Relaxed surfaces of TlHfScSe4 (Pnma)

Miller indices refer to the conventional cell with roughly a = 12.5 Å, b = 3.9 Å, c = 14.6 Å. A slab's termination, or an adsorbate's site, needn't be the most stable one. Unless it was free, the lattice is the bulk crystal's, which may come from another functional.

A (001) slab with CO added as an adsorbate (1 C, 8 Hf, 1 O, 8 Sc, 32 Se and 8 Tl atoms), relaxed in r2SCAN with the first 42 atoms held:
58
Lattice="7.7263 0 0 0 12.4808 0 0 0 28.6888" pbc="T T F"
Se 2.897 12.104 6.234
Se 6.761 12.104 6.234
Tl 2.897 2.852 6.891
Tl 6.761 2.852 6.891
Se 0.966 8.861 7.226
Se 4.829 8.861 7.226
Hf 0.966 11.437 7.831
Hf 4.829 11.437 7.831
Se 0.966 5.334 8.029
Se 4.829 5.334 8.029
Sc 2.897 7.249 8.065
Sc 6.761 7.249 8.065
Se 0.966 1.48 8.952
Se 4.829 1.48 8.952
Se 2.897 10.985 9.763
Se 6.761 10.985 9.763
Se 2.897 7.237 10.63
Se 6.761 7.237 10.63
Sc 0.966 5.388 10.69
Sc 4.829 5.388 10.69
Hf 2.897 0.939 10.793
Hf 6.761 0.939 10.793
Se 2.897 3.618 11.36
Se 6.761 3.618 11.36
Tl 0.966 9.504 12.079
Tl 4.829 9.504 12.079
Se 0.966 0.372 12.495
Se 4.829 0.372 12.495
Se 0.966 6.612 13.694
Se 4.829 6.612 13.694
Tl 0.966 3.264 14.11
Tl 4.829 3.264 14.11
Se 2.897 9.858 14.829
Se 6.761 9.858 14.829
Hf 2.897 7.18 15.395
Hf 6.761 7.18 15.395
Sc 0.966 11.629 15.499
Sc 4.829 11.629 15.499
Se 2.897 0.997 15.559
Se 6.761 0.997 15.559
Se 2.897 4.744 16.426
Se 6.761 4.744 16.426
Se 0.965 7.728 17.237
Se 4.829 7.728 17.237
Sc 6.76 0.996 18.116
Sc 2.898 1.01 18.177
Se 0.945 11.555 18.157
Se 4.85 11.555 18.157
Hf 0.965 5.213 18.351
Hf 4.829 5.214 18.351
Se 0.946 2.632 18.957
Se 4.849 2.632 18.957
Tl 2.897 9.082 19.305
Tl 6.76 9.1 19.317
Se 2.897 5.864 19.958
Se 6.761 5.868 19.955
C 2.898 0.465 20.494
O 2.897 0.227 21.597

A (001) slab with CO added as an adsorbate (1 C, 8 Hf, 1 O, 8 Sc, 32 Se and 8 Tl atoms), relaxed in r2SCAN with the first 42 atoms held:
58
Lattice="7.7263 0 0 0 12.4808 0 0 0 28.6888" pbc="T T F"
Se 2.897 12.104 6.234
Se 6.761 12.104 6.234
Tl 2.897 2.852 6.891
Tl 6.761 2.852 6.891
Se 0.966 8.861 7.226
Se 4.829 8.861 7.226
Hf 0.966 11.437 7.831
Hf 4.829 11.437 7.831
Se 0.966 5.334 8.029
Se 4.829 5.334 8.029
Sc 2.897 7.249 8.065
Sc 6.761 7.249 8.065
Se 0.966 1.48 8.952
Se 4.829 1.48 8.952
Se 2.897 10.985 9.763
Se 6.761 10.985 9.763
Se 2.897 7.237 10.63
Se 6.761 7.237 10.63
Sc 0.966 5.388 10.69
Sc 4.829 5.388 10.69
Hf 2.897 0.939 10.793
Hf 6.761 0.939 10.793
Se 2.897 3.618 11.36
Se 6.761 3.618 11.36
Tl 0.966 9.504 12.079
Tl 4.829 9.504 12.079
Se 0.966 0.372 12.495
Se 4.829 0.372 12.495
Se 0.966 6.612 13.694
Se 4.829 6.612 13.694
Tl 0.966 3.264 14.11
Tl 4.829 3.264 14.11
Se 2.897 9.858 14.829
Se 6.761 9.858 14.829
Hf 2.897 7.18 15.395
Hf 6.761 7.18 15.395
Sc 0.966 11.629 15.499
Sc 4.829 11.629 15.499
Se 2.897 0.997 15.559
Se 6.761 0.997 15.559
Se 2.897 4.744 16.426
Se 6.761 4.744 16.426
Se 0.966 7.721 17.237
Se 4.829 7.721 17.23
Sc 2.897 1.005 18.123
Sc 6.76 1.005 18.123
Se 0.965 11.573 18.161
Se 4.828 11.576 18.157
Hf 4.829 5.197 18.347
Hf 0.966 5.2 18.356
Se 0.965 2.623 18.955
Se 4.829 2.622 18.954
Tl 2.893 9.097 19.318
Tl 6.767 9.092 19.325
Se 2.899 5.861 19.953
Se 6.758 5.86 19.954
C 0.973 7.904 22.077
O 0.96 7.341 23.051

A (001) slab (8 Hf, 8 Sc, 32 Se and 8 Tl atoms), relaxed in HSE06+D4 with the first 42 atoms held:
56
Lattice="7.7263 0 0 0 12.4808 0 0 0 28.6888" pbc="T T F"
Se 2.897 12.104 6.234
Se 6.761 12.104 6.234
Tl 2.897 2.852 6.891
Tl 6.761 2.852 6.891
Se 0.966 8.861 7.226
Se 4.829 8.861 7.226
Hf 0.966 11.437 7.831
Hf 4.829 11.437 7.831
Se 0.966 5.334 8.029
Se 4.829 5.334 8.029
Sc 2.897 7.249 8.065
Sc 6.761 7.249 8.065
Se 0.966 1.48 8.952
Se 4.829 1.48 8.952
Se 2.897 10.985 9.763
Se 6.761 10.985 9.763
Se 2.897 7.237 10.63
Se 6.761 7.237 10.63
Sc 0.966 5.388 10.69
Sc 4.829 5.388 10.69
Hf 2.897 0.939 10.793
Hf 6.761 0.939 10.793
Se 2.897 3.618 11.36
Se 6.761 3.618 11.36
Tl 0.966 9.504 12.079
Tl 4.829 9.504 12.079
Se 0.966 0.372 12.495
Se 4.829 0.372 12.495
Se 0.966 6.612 13.694
Se 4.829 6.612 13.694
Tl 0.966 3.264 14.11
Tl 4.829 3.264 14.11
Se 2.897 9.858 14.829
Se 6.761 9.858 14.829
Hf 2.897 7.18 15.395
Hf 6.761 7.18 15.395
Sc 0.966 11.629 15.499
Sc 4.829 11.629 15.499
Se 2.897 0.997 15.559
Se 6.761 0.997 15.559
Se 2.897 4.744 16.426
Se 6.761 4.744 16.426
Se 0.966 7.728 17.216
Se 4.829 7.728 17.216
Sc 2.897 1.026 18.105
Sc 6.761 1.026 18.105
Se 0.966 11.607 18.142
Se 4.829 11.607 18.142
Hf 0.966 5.21 18.333
Hf 4.829 5.21 18.333
Se 0.966 2.632 18.918
Se 4.829 2.632 18.918
Tl 2.897 9.113 19.301
Tl 6.761 9.113 19.301
Se 2.897 5.869 19.93
Se 6.761 5.869 19.93

A (001) slab with CO added as an adsorbate (1 C, 8 Hf, 1 O, 8 Sc, 32 Se and 8 Tl atoms), relaxed in HSE06+D4 with the first 42 atoms held:
58
Lattice="7.7263 0 0 0 12.4808 0 0 0 28.6888" pbc="T T F"
Se 2.897 12.104 6.234
Se 6.761 12.104 6.234
Tl 2.897 2.852 6.891
Tl 6.761 2.852 6.891
Se 0.966 8.861 7.226
Se 4.829 8.861 7.226
Hf 0.966 11.437 7.831
Hf 4.829 11.437 7.831
Se 0.966 5.334 8.029
Se 4.829 5.334 8.029
Sc 2.897 7.249 8.065
Sc 6.761 7.249 8.065
Se 0.966 1.48 8.952
Se 4.829 1.48 8.952
Se 2.897 10.985 9.763
Se 6.761 10.985 9.763
Se 2.897 7.237 10.63
Se 6.761 7.237 10.63
Sc 0.966 5.388 10.69
Sc 4.829 5.388 10.69
Hf 2.897 0.939 10.793
Hf 6.761 0.939 10.793
Se 2.897 3.618 11.36
Se 6.761 3.618 11.36
Tl 0.966 9.504 12.079
Tl 4.829 9.504 12.079
Se 0.966 0.372 12.495
Se 4.829 0.372 12.495
Se 0.966 6.612 13.694
Se 4.829 6.612 13.694
Tl 0.966 3.264 14.11
Tl 4.829 3.264 14.11
Se 2.897 9.858 14.829
Se 6.761 9.858 14.829
Hf 2.897 7.18 15.395
Hf 6.761 7.18 15.395
Sc 0.966 11.629 15.499
Sc 4.829 11.629 15.499
Se 2.897 0.997 15.559
Se 6.761 0.997 15.559
Se 2.897 4.744 16.426
Se 6.761 4.744 16.426
Se 0.965 7.732 17.217
Se 4.83 7.732 17.217
Sc 2.897 1.036 18.146
Sc 6.761 1.016 18.099
Se 0.948 11.593 18.139
Se 4.847 11.593 18.139
Hf 0.965 5.222 18.329
Hf 4.83 5.222 18.329
Se 0.946 2.642 18.921
Se 4.849 2.642 18.921
Tl 2.897 9.102 19.304
Tl 6.761 9.126 19.32
Se 2.897 5.867 19.934
Se 6.761 5.874 19.93
C 2.897 0.478 20.46
O 2.897 0.221 21.552
